Relaxed structures from a DFT study of the coincidence interface of Ir(111) with N-terminated wurtzite AlN(000-1)

They can include metastable forms and reference structures, such as a clean host or a free molecule. Learned potentials proposed many of the starting structures, and made any amorphous part.

A slab (Al36Ir44N36), relaxed in r2SCAN with the first 18 atoms held:
116
Lattice="8.1561 4.7089 0 -8.1561 4.7089 0 0 0 29.1267" pbc="T T F"
N -0.909 1.56 22.537
N -3.628 3.129 22.537
N 1.81 3.129 22.537
N -6.346 4.699 22.537
N -0.909 4.699 22.537
N 4.529 4.699 22.537
N -3.628 6.268 22.537
N 1.81 6.268 22.537
N -0.909 7.838 22.537
Al -0.003 3.129 23.126
Al -2.721 4.699 23.126
Al 2.716 4.699 23.126
Al -5.44 6.268 23.126
Al -0.003 6.268 23.126
Al 5.435 6.268 23.126
Al -2.721 7.838 23.126
Al 2.716 7.838 23.126
Al -0.003 9.408 23.126
Ir 0.346 0.801 6.707
Ir -3.756 3.161 6.721
Ir -1.046 3.172 6.719
Ir 1.689 3.178 6.726
Ir 4.401 3.175 6.719
Ir -5.116 5.494 6.71
Ir -2.397 5.511 6.738
Ir 0.324 5.51 6.715
Ir 3.059 5.522 6.717
Ir 5.76 5.501 6.722
Ir -1.027 7.866 6.718
Ir 1.675 7.878 6.718
Ir -2.4 2.379 8.88
Ir 0.327 2.374 8.856
Ir 3.049 2.379 8.872
Ir -6.475 4.73 8.89
Ir -3.759 4.729 8.893
Ir -1.026 4.734 8.891
Ir 1.692 4.741 8.887
Ir 4.404 4.734 8.898
Ir 7.123 4.732 8.885
Ir -2.386 7.096 8.885
Ir 0.328 7.092 8.895
Ir 3.034 7.092 8.912
Ir -1.048 1.603 11.101
Ir 1.678 1.592 11.078
Ir -2.39 3.932 11.08
Ir 3.046 3.927 11.09
Ir -5.122 3.979 11.111
Ir 0.349 3.951 11.063
Ir 5.788 3.974 11.091
Ir -3.747 6.286 11.122
Ir -1.04 6.308 11.098
Ir 1.693 6.317 11.146
Ir 4.362 6.331 11.122
Ir 0.33 8.65 11.082
Ir 0.281 0.644 13.187
Ir -0.727 3.161 13.222
Ir 4.689 3.159 13.222
Ir -2.506 5.272 13.226
Ir 2.963 5.27 13.219
Ir 0.237 5.632 13.206
Ir 5.666 5.734 13.226
Ir -5.228 5.784 13.227
N -0.049 3.118 15.228
N 5.382 3.123 15.234
N -8.132 4.705 15.162
N -2.717 4.73 15.241
N 2.704 4.719 15.227
N -5.443 6.242 15.237
N 0.017 6.241 15.183
N 5.456 6.231 15.247
N 2.741 7.81 15.431
Al 1.792 3.127 15.628
Al -0.919 7.832 15.585
Al -0.901 1.533 15.735
Al -3.626 3.122 15.661
Al -6.326 4.643 15.685
Al -0.916 4.701 15.726
Al 4.508 4.698 15.724
Al -3.644 6.263 15.748
Al 1.815 6.293 15.727
N -3.572 3.125 17.639
N 1.804 3.124 17.591
N -0.911 7.834 17.568
N -0.901 1.544 17.652
N -6.364 4.713 17.652
N -0.907 4.699 17.651
N 4.52 4.697 17.657
N 1.786 6.236 17.672
N -3.634 6.263 17.665
Al 2.732 7.831 18.024
Al 2.698 1.559 18.146
Al 0.002 3.125 18.146
Al -2.715 7.837 18.139
Al -0.001 9.389 18.148
Al -2.716 4.692 18.165
Al 2.703 4.684 18.153
Al -0.011 6.273 18.151
Al 5.441 6.264 18.16
N 2.723 7.835 20.047
N 0 3.126 20.082
N -2.719 4.699 20.095
N 2.713 4.687 20.089
N -5.445 6.272 20.085
N -0.012 6.273 20.087
N 5.438 6.262 20.093
N -2.715 7.836 20.079
N -0.008 9.396 20.085
Al -0.907 1.554 20.587
Al -3.636 3.126 20.575
Al 1.808 3.125 20.599
Al -6.34 4.684 20.564
Al -0.908 4.698 20.589
Al 4.528 4.694 20.584
Al -3.629 6.268 20.582
Al 1.815 6.276 20.561
Al -0.911 7.836 20.601

A slab (Al36Ir45N36), relaxed in r2SCAN with the first 18 atoms held:
117
Lattice="8.1561 4.7089 0 -8.1561 4.7089 0 0 0 29.1267" pbc="T T F"
N -0.908 1.564 22.537
N -3.627 3.133 22.537
N 1.811 3.133 22.537
N -6.345 4.703 22.537
N -0.908 4.703 22.537
N 4.53 4.703 22.537
N -3.627 6.273 22.537
N 1.811 6.273 22.537
N -0.908 7.842 22.537
Al -0.002 3.133 23.126
Al -2.72 4.703 23.126
Al 2.717 4.703 23.126
Al -5.439 6.273 23.126
Al -0.002 6.273 23.126
Al 5.436 6.273 23.126
Al -2.72 7.842 23.126
Al 2.717 7.842 23.126
Al -0.002 9.412 23.126
Ir 0.465 0.782 6.679
Ir -3.627 3.133 6.685
Ir -0.917 3.143 6.679
Ir 1.811 3.133 6.685
Ir 4.52 3.143 6.679
Ir -4.99 5.475 6.679
Ir -2.254 5.491 6.679
Ir 0.448 5.475 6.679
Ir 3.183 5.491 6.679
Ir 5.885 5.475 6.679
Ir -0.908 7.842 6.685
Ir 1.802 7.852 6.679
Ir -2.269 2.347 8.849
Ir 3.169 2.347 8.849
Ir 0.451 2.351 8.849
Ir -3.625 4.703 8.849
Ir 1.813 4.703 8.849
Ir 7.25 4.703 8.849
Ir -2.268 7.06 8.849
Ir 0.45 7.056 8.849
Ir 3.17 7.06 8.849
Ir -6.345 4.703 8.851
Ir -0.908 4.703 8.851
Ir 4.53 4.703 8.851
Ir -0.908 1.564 11.086
Ir 1.786 1.57 11.054
Ir -4.969 3.937 11.054
Ir -2.26 3.894 11.054
Ir 0.469 3.937 11.054
Ir 3.177 3.894 11.054
Ir 5.906 3.937 11.054
Ir -3.627 6.273 11.086
Ir -0.932 6.279 11.054
Ir 1.811 6.273 11.086
Ir 4.505 6.279 11.054
Ir 0.459 8.603 11.054
Ir 0.319 0.543 13.202
Ir -0.637 3.137 13.202
Ir 4.8 3.137 13.202
Ir -2.4 5.252 13.202
Ir 3.037 5.252 13.202
Ir -5.124 5.721 13.202
Ir 0.313 5.721 13.202
Ir 5.751 5.721 13.202
Ir 2.082 7.846 13.202
N 0.008 0.02 15.226
N -0.029 3.129 15.226
N 5.408 3.129 15.226
N -2.711 4.729 15.226
N 2.727 4.729 15.226
N -5.421 6.251 15.226
N 0.016 6.251 15.226
N 5.454 6.251 15.226
N 2.689 7.838 15.226
Al -3.627 3.133 15.612
Al 1.811 3.133 15.612
Al -0.908 7.842 15.612
Al -0.908 1.564 15.729
Al -6.345 4.703 15.703
Al -0.908 4.703 15.703
Al 4.53 4.703 15.703
Al -3.627 6.273 15.729
Al 1.811 6.273 15.729
N -3.627 3.133 17.584
N 1.811 3.133 17.584
N -6.345 4.703 17.644
N -0.908 4.703 17.644
N 4.53 4.703 17.644
N -0.908 7.842 17.584
N -0.908 1.564 17.653
N -3.627 6.273 17.653
N 1.811 6.273 17.653
Al 2.711 1.57 18.141
Al -5.431 3.136 18.141
Al 0.007 3.136 18.141
Al -2.722 4.695 18.141
Al 2.715 4.695 18.141
Al -0.008 6.279 18.141
Al 5.43 6.279 18.141
Al -2.712 7.845 18.141
Al -0.004 9.404 18.141
N 2.714 1.568 20.077
N 0.004 3.134 20.077
N -2.723 4.698 20.077
N 2.715 4.698 20.077
N -0.005 6.277 20.077
N 5.432 6.277 20.077
N -2.715 7.843 20.077
N 2.723 7.843 20.077
N -0.004 9.407 20.077
Al -0.908 1.564 20.584
Al -3.627 3.133 20.599
Al 1.811 3.133 20.599
Al -6.345 4.703 20.586
Al -0.908 4.703 20.586
Al 4.53 4.703 20.586
Al -3.627 6.273 20.584
Al 1.811 6.273 20.584
Al -0.908 7.842 20.599

A slab (Al36Ir45N36), relaxed in r2SCAN with the first 18 atoms held:
117
Lattice="8.1561 4.7089 0 -8.1561 4.7089 0 0 0 29.1267" pbc="T T F"
N 0.903 1.564 22.537
N -1.815 3.134 22.537
N 3.622 3.134 22.537
N -4.534 4.703 22.537
N 0.903 4.703 22.537
N 6.341 4.703 22.537
N -1.815 6.273 22.537
N 3.622 6.273 22.537
N 0.903 7.842 22.537
Al -0.003 3.134 23.126
Al -2.722 4.703 23.126
Al 2.716 4.703 23.126
Al -5.44 6.273 23.126
Al -0.003 6.273 23.126
Al 5.434 6.273 23.126
Al -2.722 7.842 23.126
Al 2.716 7.842 23.126
Al -0.003 9.412 23.126
Ir 0.461 0.782 6.683
Ir -3.628 3.134 6.691
Ir -0.917 3.142 6.683
Ir 1.81 3.134 6.691
Ir 4.521 3.142 6.683
Ir -4.99 5.477 6.683
Ir -2.258 5.491 6.683
Ir 0.447 5.477 6.683
Ir 3.18 5.491 6.683
Ir 5.885 5.477 6.683
Ir -0.909 7.842 6.691
Ir 1.802 7.85 6.683
Ir -2.271 2.344 8.855
Ir 3.166 2.344 8.855
Ir 0.447 2.354 8.855
Ir -6.347 4.703 8.851
Ir -3.622 4.703 8.855
Ir -0.909 4.703 8.851
Ir 1.815 4.703 8.855
Ir 4.528 4.703 8.851
Ir 7.253 4.703 8.855
Ir -2.271 7.063 8.855
Ir 0.447 7.053 8.855
Ir 3.166 7.063 8.855
Ir 1.772 1.564 11.05
Ir -2.25 3.885 11.05
Ir 3.187 3.885 11.05
Ir -4.968 3.951 11.05
Ir 0.47 3.951 11.05
Ir 5.907 3.951 11.05
Ir -0.947 6.273 11.05
Ir 4.49 6.273 11.05
Ir 0.469 8.594 11.05
Ir -0.909 1.564 11.1
Ir -3.628 6.273 11.1
Ir 1.81 6.273 11.1
Ir 0.286 0.518 13.212
Ir -0.601 3.121 13.212
Ir 4.836 3.121 13.212
Ir -2.433 5.227 13.212
Ir 3.004 5.227 13.212
Ir -5.131 5.761 13.212
Ir 0.307 5.761 13.212
Ir 5.744 5.761 13.212
Ir 2.118 7.83 13.212
N 0.003 0.017 15.237
N -0.026 3.127 15.237
N 5.412 3.127 15.237
N -2.715 4.726 15.237
N 2.722 4.726 15.237
N -5.424 6.256 15.237
N 0.014 6.256 15.237
N 5.451 6.256 15.237
N 2.693 7.836 15.237
Al 0.917 1.576 15.692
Al -1.833 3.139 15.692
Al 3.604 3.139 15.692
Al -4.53 4.685 15.692
Al 0.907 4.685 15.692
Al 6.344 4.685 15.692
Al -1.802 6.285 15.692
Al 3.636 6.285 15.692
Al 0.886 7.848 15.692
N 0.909 1.571 17.636
N -1.825 3.134 17.636
N 3.613 3.134 17.636
N -4.53 4.695 17.636
N 0.907 4.695 17.636
N 6.345 4.695 17.636
N -1.81 6.28 17.636
N 3.627 6.28 17.636
N 0.894 7.843 17.636
Al -0.008 3.133 18.146
Al -2.72 4.707 18.146
Al 2.718 4.707 18.146
Al 8.155 4.707 18.146
Al -5.438 6.269 18.146
Al 0 6.269 18.146
Al 5.437 6.269 18.146
Al -2.726 7.842 18.146
Al 2.711 7.842 18.146
N -0.005 3.133 20.082
N -2.721 4.705 20.082
N 2.717 4.705 20.082
N -5.439 6.271 20.082
N -0.002 6.271 20.082
N 5.436 6.271 20.082
N -2.723 7.842 20.082
N 2.714 7.842 20.082
N -0.002 9.414 20.082
Al 0.904 1.565 20.59
Al -1.816 3.134 20.59
Al 3.621 3.134 20.59
Al -4.534 4.702 20.59
Al 0.904 4.702 20.59
Al 6.341 4.702 20.59
Al -1.815 6.274 20.59
Al 3.623 6.274 20.59
Al 0.902 7.843 20.59

A slab (Al36Ir46N36), relaxed in r2SCAN with the first 18 atoms held:
118
Lattice="8.1561 4.7089 0 -8.1561 4.7089 0 0 0 29.1267" pbc="T T F"
N -0.91 1.556 22.537
N -3.629 3.125 22.537
N 1.808 3.125 22.537
N -6.348 4.695 22.537
N -0.91 4.695 22.537
N 4.527 4.695 22.537
N -3.629 6.265 22.537
N 1.808 6.265 22.537
N -0.91 7.834 22.537
Al -0.004 3.125 23.126
Al -2.723 4.695 23.126
Al 2.715 4.695 23.126
Al -5.442 6.265 23.126
Al -0.004 6.265 23.126
Al 5.433 6.265 23.126
Al -2.723 7.834 23.126
Al 2.715 7.834 23.126
Al -0.004 9.404 23.126
Ir -2.256 2.342 6.621
Ir 0.457 2.332 6.604
Ir 3.177 2.332 6.625
Ir -6.348 4.695 6.624
Ir -3.64 4.693 6.604
Ir -0.91 4.695 6.615
Ir 1.8 4.706 6.621
Ir 4.527 4.695 6.618
Ir 7.249 4.707 6.625
Ir -2.275 7.037 6.621
Ir 3.156 7.046 6.625
Ir 0.453 7.06 6.604
Ir -0.906 1.567 8.794
Ir 1.803 1.553 8.799
Ir -4.988 3.916 8.799
Ir -2.271 3.917 8.781
Ir 0.444 3.906 8.781
Ir 3.165 3.907 8.777
Ir 5.89 3.909 8.777
Ir -3.622 6.255 8.794
Ir -0.904 6.263 8.781
Ir 1.796 6.263 8.794
Ir 4.526 6.269 8.777
Ir 0.454 8.616 8.799
Ir 0.47 0.784 11.015
Ir -0.931 3.142 10.998
Ir 1.789 3.107 11.021
Ir 4.484 3.093 10.967
Ir -3.636 3.151 11.021
Ir -4.987 5.455 11.015
Ir -2.245 5.49 10.998
Ir 0.445 5.453 10.998
Ir 3.161 5.533 10.967
Ir 5.936 5.459 10.967
Ir -0.885 7.827 11.021
Ir 1.786 7.846 11.015
Ir 4.527 4.695 13.023
Ir -2.342 2.208 13.167
Ir 3.064 2.159 13.166
Ir 0.312 2.587 13.16
Ir -3.347 4.691 13.16
Ir 1.959 4.698 13.167
Ir 7.455 4.696 13.166
Ir 0.304 6.808 13.16
Ir -2.348 7.178 13.167
Ir 3.062 7.231 13.166
N 2.726 1.589 15.188
N 0.014 3.099 15.208
N -2.755 4.692 15.208
N 8.118 4.689 15.188
N 0.01 6.294 15.208
N 2.737 7.808 15.188
N -2.7 1.6 15.254
N 2.664 4.693 15.254
N -2.696 7.792 15.254
Al -6.348 4.695 15.571
Al -0.91 4.695 15.588
Al -0.899 1.556 15.701
Al -3.631 3.134 15.721
Al 1.802 3.119 15.721
Al 4.527 4.695 15.675
Al -3.634 6.255 15.701
Al 1.802 6.274 15.701
Al -0.901 7.832 15.721
N -0.905 1.554 17.642
N -6.348 4.695 17.561
N -0.91 4.695 17.575
N 4.527 4.695 17.608
N -3.634 6.261 17.642
N 1.808 6.27 17.642
N -3.633 3.129 17.65
N 1.807 3.121 17.65
N -0.905 7.836 17.65
Al -0.011 3.132 18.138
Al -2.713 4.697 18.138
Al 2.713 4.697 18.141
Al -5.447 6.253 18.138
Al -0.007 6.256 18.138
Al 5.436 6.265 18.141
Al -2.724 7.832 18.141
Al 2.707 7.845 18.138
Al 0.009 9.405 18.138
N -0.008 3.131 20.076
N -2.716 4.696 20.076
N 2.718 4.696 20.077
N -5.445 6.258 20.076
N -0.007 6.259 20.076
N 5.432 6.261 20.077
N -2.725 7.837 20.077
N 2.71 7.841 20.076
N 0.004 9.404 20.076
Al -0.909 1.556 20.585
Al -3.629 3.127 20.583
Al 1.807 3.125 20.583
Al -6.348 4.695 20.602
Al -0.91 4.695 20.599
Al 4.527 4.695 20.595
Al -3.629 6.264 20.585
Al 1.808 6.266 20.585
Al -0.909 7.834 20.583

A slab (Al36Ir46N36), relaxed in r2SCAN with the first 18 atoms held:
118
Lattice="8.1561 4.7089 0 -8.1561 4.7089 0 0 0 29.1267" pbc="T T F"
N -0.91 1.555 22.537
N -3.628 3.125 22.537
N 1.809 3.125 22.537
N -6.347 4.695 22.537
N -0.91 4.695 22.537
N 4.528 4.695 22.537
N -3.628 6.264 22.537
N 1.809 6.264 22.537
N -0.91 7.834 22.537
Al -0.003 3.125 23.126
Al -2.722 4.695 23.126
Al 2.715 4.695 23.126
Al -5.441 6.264 23.126
Al -0.003 6.264 23.126
Al 5.434 6.264 23.126
Al -2.722 7.834 23.126
Al 2.715 7.834 23.126
Al -0.003 9.404 23.126
Ir -2.803 2.337 6.608
Ir -0.076 2.32 6.623
Ir -6.879 4.685 6.626
Ir -4.166 4.686 6.628
Ir -1.441 4.695 6.636
Ir 1.266 4.684 6.622
Ir 3.999 4.686 6.628
Ir 6.703 4.696 6.636
Ir -2.816 7.036 6.617
Ir -0.085 7.042 6.605
Ir 2.637 7.034 6.645
Ir 2.634 2.323 6.661
Ir -1.459 1.548 8.793
Ir 1.264 1.534 8.817
Ir -5.522 3.906 8.807
Ir -2.801 3.897 8.792
Ir -0.086 3.894 8.792
Ir 2.637 3.909 8.799
Ir 5.352 3.896 8.802
Ir -4.147 6.246 8.822
Ir -1.44 6.263 8.791
Ir 1.264 6.261 8.785
Ir 3.997 6.257 8.802
Ir -0.087 8.605 8.787
Ir -0.133 0.782 10.99
Ir -4.132 3.129 11.038
Ir -1.469 3.103 11.007
Ir 1.306 3.085 10.998
Ir 3.983 3.093 11.027
Ir -5.526 5.438 11.031
Ir -0.118 5.422 10.986
Ir 5.357 5.419 11.022
Ir -2.756 5.482 11.001
Ir 2.615 5.541 10.976
Ir -1.422 7.826 11.001
Ir 1.258 7.849 11.041
Ir 1.265 4.693 13.068
Ir 3.826 4.675 13.142
Ir -0.106 6.882 13.149
Ir -2.739 2.142 13.177
Ir 2.688 2.086 13.212
Ir -0.115 2.48 13.151
Ir -7.366 4.651 13.196
Ir -3.665 4.674 13.21
Ir -2.742 7.238 13.177
Ir 2.654 7.328 13.214
N -2.682 1.593 15.242
N -0.017 3.12 15.203
N -8.084 4.686 15.215
N -2.816 4.69 15.196
N 2.756 4.694 15.187
N -0.021 6.27 15.212
N -2.689 7.799 15.241
N 2.719 1.616 15.285
N 2.718 7.794 15.285
Al -0.974 4.693 15.592
Al -0.875 1.532 15.665
Al -3.633 3.108 15.741
Al 1.798 3.151 15.702
Al -6.291 4.708 15.706
Al 4.586 4.698 15.676
Al 1.803 6.245 15.69
Al -3.634 6.276 15.727
Al -0.884 7.852 15.676
N -0.894 1.543 17.622
N 1.801 3.146 17.637
N -6.32 4.698 17.645
N -0.93 4.694 17.574
N 4.544 4.696 17.618
N 1.803 6.247 17.631
N -0.896 7.846 17.627
N -3.625 3.119 17.664
N -3.625 6.27 17.661
Al -0.016 3.134 18.125
Al 2.728 4.697 18.148
Al -0.015 6.255 18.122
Al 5.453 6.259 18.146
Al -2.707 7.837 18.145
Al 0.017 9.404 18.145
Al 2.716 1.571 18.152
Al -2.723 4.696 18.151
Al 2.713 7.822 18.151
N -0.008 3.131 20.069
N -2.719 4.695 20.084
N 2.724 4.696 20.081
N -5.442 6.271 20.085
N -0.007 6.259 20.068
N 5.441 6.261 20.081
N -2.716 7.838 20.081
N 2.714 7.829 20.084
N 0.004 9.404 20.082
Al -0.904 1.556 20.589
Al -3.626 3.122 20.587
Al 1.806 3.13 20.588
Al -6.342 4.695 20.591
Al -0.91 4.695 20.596
Al 4.534 4.695 20.596
Al -3.626 6.268 20.588
Al 1.806 6.261 20.588
Al -0.904 7.833 20.588

A slab (Al36Ir47N36), relaxed in r2SCAN with the first 18 atoms held:
119
Lattice="8.1561 4.7089 0 -8.1561 4.7089 0 0 0 29.1267" pbc="T T F"
N -0.911 1.559 22.537
N -3.63 3.129 22.537
N 1.808 3.129 22.537
N -6.348 4.698 22.537
N -0.911 4.698 22.537
N 4.527 4.698 22.537
N -3.63 6.268 22.537
N 1.808 6.268 22.537
N -0.911 7.838 22.537
Al -0.005 3.129 23.126
Al -2.723 4.698 23.126
Al 2.714 4.698 23.126
Al -5.442 6.268 23.126
Al -0.005 6.268 23.126
Al 5.433 6.268 23.126
Al -2.723 7.838 23.126
Al 2.714 7.838 23.126
Al -0.005 9.407 23.126
Ir -1.819 1.571 6.593
Ir 0.902 1.559 6.574
Ir -5.904 3.906 6.593
Ir -3.178 3.916 6.572
Ir -0.46 3.92 6.569
Ir 2.272 3.909 6.593
Ir 4.983 3.913 6.572
Ir -4.529 6.267 6.569
Ir -1.817 6.268 6.576
Ir 0.9 6.265 6.572
Ir 3.62 6.268 6.576
Ir -0.462 8.617 6.569
Ir -0.455 0.764 8.741
Ir -4.528 3.131 8.748
Ir 0.892 3.131 8.741
Ir -5.888 5.49 8.741
Ir 2.255 5.488 8.748
Ir 4.978 5.475 8.748
Ir -1.813 3.135 8.76
Ir 3.624 3.122 8.76
Ir -3.175 5.486 8.75
Ir -0.461 5.483 8.75
Ir -1.816 7.835 8.75
Ir 0.894 7.838 8.76
Ir -0.494 2.305 10.943
Ir -3.18 2.389 10.946
Ir 2.245 2.395 10.943
Ir -7.203 4.687 10.943
Ir 3.662 4.679 10.946
Ir 2.223 7.027 10.946
Ir -4.511 4.702 10.983
Ir -1.791 4.717 10.965
Ir 0.886 4.718 10.983
Ir 6.33 4.675 10.983
Ir -3.174 7.021 10.965
Ir -0.487 7.067 10.965
Ir 0.902 1.559 13.035
Ir 3.62 6.268 13.038
Ir -0.383 3.791 13.143
Ir -4.679 6.264 13.143
Ir -0.389 8.748 13.143
Ir -1.97 1.551 13.153
Ir 5.123 3.696 13.154
Ir -5.812 3.785 13.153
Ir -3.06 4.147 13.154
Ir 2.33 4.05 13.153
Ir 0.641 6.253 13.154
N -5.45 3.154 15.228
N -0.024 3.162 15.241
N 5.42 3.158 15.207
N -2.743 4.673 15.207
N 2.697 4.679 15.228
N -5.403 6.268 15.241
N 0.027 6.264 15.207
N 5.459 6.263 15.228
N -0.024 9.374 15.241
Al -0.9 1.559 15.687
Al -3.628 3.122 15.693
Al 1.803 3.119 15.687
Al -6.354 4.707 15.687
Al -0.929 4.722 15.666
Al 4.52 4.701 15.693
Al -3.6 6.272 15.666
Al 1.813 6.272 15.693
Al -0.922 7.81 15.666
N -0.902 1.559 17.63
N -3.633 3.12 17.632
N 1.803 3.121 17.63
N -6.352 4.706 17.63
N -0.919 4.71 17.622
N 4.521 4.705 17.632
N -3.615 6.269 17.622
N 1.817 6.269 17.632
N -0.917 7.825 17.622
Al -0.009 3.136 18.134
Al -2.724 4.698 18.141
Al 2.711 4.694 18.144
Al -5.433 6.268 18.134
Al -0.004 6.268 18.141
Al 5.438 6.267 18.144
Al -2.724 7.839 18.141
Al 2.712 7.842 18.144
Al -0.009 9.399 18.134
N -0.006 3.131 20.076
N -2.724 4.697 20.079
N 2.713 4.697 20.08
N -5.439 6.268 20.076
N -0.003 6.268 20.079
N 5.434 6.268 20.08
N -2.724 7.839 20.079
N 2.713 7.839 20.08
N -0.006 9.405 20.076
Al -0.909 1.559 20.587
Al -3.63 3.128 20.59
Al 1.807 3.127 20.587
Al -6.349 4.7 20.587
Al -0.911 4.699 20.589
Al 4.526 4.699 20.59
Al -3.629 6.268 20.589
Al 1.808 6.268 20.59
Al -0.911 7.837 20.589

A slab (Al36Ir48N36), relaxed in r2SCAN with the first 18 atoms held:
120
Lattice="8.1561 4.7089 0 -8.1561 4.7089 0 0 0 29.1267" pbc="T T F"
N -0.904 1.559 22.537
N -3.623 3.129 22.537
N 1.815 3.129 22.537
N -6.341 4.699 22.537
N -0.904 4.699 22.537
N 4.533 4.699 22.537
N -3.623 6.268 22.537
N 1.815 6.268 22.537
N -0.904 7.838 22.537
Al 0.002 3.129 23.126
Al -2.716 4.699 23.126
Al 2.721 4.699 23.126
Al -5.435 6.268 23.126
Al 0.002 6.268 23.126
Al 5.44 6.268 23.126
Al -2.716 7.838 23.126
Al 2.721 7.838 23.126
Al 0.002 9.408 23.126
Ir -1.814 1.559 6.521
Ir 0.908 1.559 6.515
Ir -5.886 3.911 6.521
Ir -3.168 3.917 6.521
Ir -0.449 3.911 6.521
Ir 2.27 3.917 6.521
Ir 4.988 3.911 6.521
Ir -4.533 6.268 6.521
Ir -1.81 6.268 6.515
Ir 0.905 6.268 6.521
Ir 3.627 6.268 6.515
Ir -0.449 8.626 6.521
Ir -0.453 0.774 8.689
Ir -4.528 3.131 8.689
Ir -1.81 3.129 8.711
Ir 0.909 3.131 8.689
Ir 3.627 3.129 8.711
Ir -5.887 5.482 8.689
Ir -3.172 5.483 8.689
Ir -0.449 5.482 8.689
Ir 2.266 5.483 8.689
Ir 4.988 5.482 8.689
Ir -1.81 7.84 8.689
Ir 0.908 7.838 8.711
Ir -0.477 2.313 10.892
Ir -3.184 2.382 10.892
Ir 2.253 2.382 10.892
Ir -7.207 4.692 10.892
Ir -4.529 4.699 10.92
Ir -1.77 4.692 10.892
Ir 0.908 4.699 10.92
Ir 3.667 4.692 10.892
Ir 6.346 4.699 10.92
Ir -3.195 7.022 10.892
Ir 2.242 7.022 10.892
Ir -0.465 7.091 10.892
Ir 0.908 1.559 12.992
Ir -1.81 6.268 12.992
Ir 3.627 6.268 12.992
Ir -1.94 1.556 13.124
Ir -5.82 3.804 13.124
Ir -0.383 3.804 13.124
Ir 5.055 3.804 13.124
Ir -3.108 4.028 13.124
Ir 2.329 4.028 13.124
Ir -4.659 6.265 13.124
Ir 0.779 6.265 13.124
Ir -0.389 8.737 13.124
N -2.68 1.558 15.226
N -5.452 3.162 15.226
N -0.014 3.162 15.226
N 5.423 3.162 15.226
N -2.736 4.668 15.226
N 2.701 4.668 15.226
N -5.398 6.266 15.226
N 0.039 6.266 15.226
N -0.018 9.377 15.226
Al -0.89 1.561 15.679
Al -3.628 3.116 15.679
Al 1.809 3.116 15.679
Al -6.35 4.71 15.679
Al -0.912 4.71 15.679
Al 4.525 4.71 15.679
Al -3.609 6.27 15.679
Al 1.829 6.27 15.679
Al -0.91 7.825 15.679
N -0.893 1.56 17.627
N -3.628 3.119 17.627
N 1.809 3.119 17.627
N -6.347 4.708 17.627
N -0.91 4.708 17.627
N 4.528 4.708 17.627
N -3.611 6.269 17.627
N 1.826 6.269 17.627
N -0.909 7.828 17.627
Al 0 3.134 18.137
Al -2.719 4.694 18.137
Al 2.718 4.694 18.137
Al -5.43 6.268 18.137
Al 0.008 6.268 18.137
Al 5.445 6.268 18.137
Al -2.719 7.843 18.137
Al 2.718 7.843 18.137
Al -0.001 9.403 18.137
N 0.001 3.131 20.077
N -2.718 4.697 20.077
N 2.72 4.697 20.077
N -5.433 6.268 20.077
N 0.004 6.268 20.077
N 5.442 6.268 20.077
N -2.717 7.84 20.077
N 2.72 7.84 20.077
N 0.001 9.406 20.077
Al -0.903 1.559 20.587
Al -3.623 3.128 20.587
Al 1.814 3.128 20.587
Al -6.342 4.7 20.587
Al -0.905 4.7 20.587
Al 4.533 4.7 20.587
Al -3.622 6.268 20.587
Al 1.816 6.268 20.587
Al -0.904 7.837 20.587
